Relaxed structures: ZrSnSe4

In ZrSnSe4, every Se atom was replaced by S or Te. Each began in the structure of ZrSnSe4, and the atoms and the lattice relaxed within its symmetry.

ZrSnSe4 (Imm2), relaxed in optPBE-vdW (VASP):
{"group": "Imm2", "cell": {"a": 3.845, "b": 5.7, "c": 15.166}, "sites": [["Se", "2b", 0, 0.5, 0.053], ["Se", "2b", 0, 0.5, 0.6286], ["Se", "4d", 0, 0.2888, 0.3901], ["Sn", "2a", 0, 0, 0.6829], ["Zr", "2a", 0, 0, 0.9995]]}

ZrSnS4 (Imm2), relaxed in rev-vdW-DF2 (VASP):
{"group": "Imm2", "cell": {"a": 3.664, "b": 5.317, "c": 14.439}, "sites": [["S", "2b", 0, 0.5, 0.0534], ["S", "2b", 0, 0.5, 0.6267], ["S", "4d", 0, 0.3033, 0.3903], ["Sn", "2a", 0, 0, 0.6824], ["Zr", "2a", 0, 0, 0.0009]]}

ZrSnS4 (Imm2), relaxed in optPBE-vdW (VASP):
{"group": "Imm2", "cell": {"a": 3.705, "b": 5.392, "c": 14.775}, "sites": [["S", "2b", 0, 0.5, 0.0535], ["S", "2b", 0, 0.5, 0.6247], ["S", "4d", 0, 0.3056, 0.3926], ["Sn", "2a", 0, 0, 0.6795], ["Zr", "2a", 0, 0, 0.0013]]}

ZrSnTe4 (Imm2), relaxed in rev-vdW-DF2 (VASP):
{"group": "Imm2", "cell": {"a": 3.976, "b": 6.053, "c": 14.98}, "sites": [["Sn", "2a", 0, 0, 0.7012], ["Te", "2b", 0, 0.5, 0.0562], ["Te", "2b", 0, 0.5, 0.6379], ["Te", "4d", 0, 0.2554, 0.3786], ["Zr", "2a", 0, 0, 0.9917]]}

ZrSnTe4 (Imm2), relaxed in optPBE-vdW (VASP):
{"group": "Imm2", "cell": {"a": 4.05, "b": 6.114, "c": 15.456}, "sites": [["Sn", "2a", 0, 0, 0.6967], ["Te", "2b", 0, 0.5, 0.0567], ["Te", "2b", 0, 0.5, 0.6344], ["Te", "4d", 0, 0.2593, 0.3821], ["Zr", "2a", 0, 0, 0.9922]]}

ZrSnS4 (Imm2), held on the lattice of ZrSnSe4, relaxed in r2SCAN+rVV10 (VASP):
{"group": "Imm2", "cell": {"a": 3.804, "b": 5.617, "c": 14.916}, "sites": [["S", "2b", 0, 0.5, 0.0513], ["S", "2b", 0, 0.5, 0.6225], ["S", "4d", 0, 0.3165, 0.3984], ["Sn", "2a", 0, 0, 0.6702], ["Zr", "2a", 0, 0, 0.0033]]}

ZrSnS4 (Imm2), held on the lattice of ZrSnSe4, relaxed in rev-vdW-DF2 (VASP):
{"group": "Imm2", "cell": {"a": 3.797, "b": 5.603, "c": 14.755}, "sites": [["S", "2b", 0, 0.5, 0.0506], ["S", "2b", 0, 0.5, 0.6237], ["S", "4d", 0, 0.3138, 0.3968], ["Sn", "2a", 0, 0, 0.6732], ["Zr", "2a", 0, 0, 0.0031]]}

ZrSnS4 (Imm2), held on the lattice of ZrSnSe4, relaxed in optPBE-vdW (VASP):
{"group": "Imm2", "cell": {"a": 3.845, "b": 5.7, "c": 15.166}, "sites": [["S", "2b", 0, 0.5, 0.0505], ["S", "2b", 0, 0.5, 0.6212], ["S", "4d", 0, 0.3165, 0.3997], ["Sn", "2a", 0, 0, 0.6695], ["Zr", "2a", 0, 0, 0.0037]]}
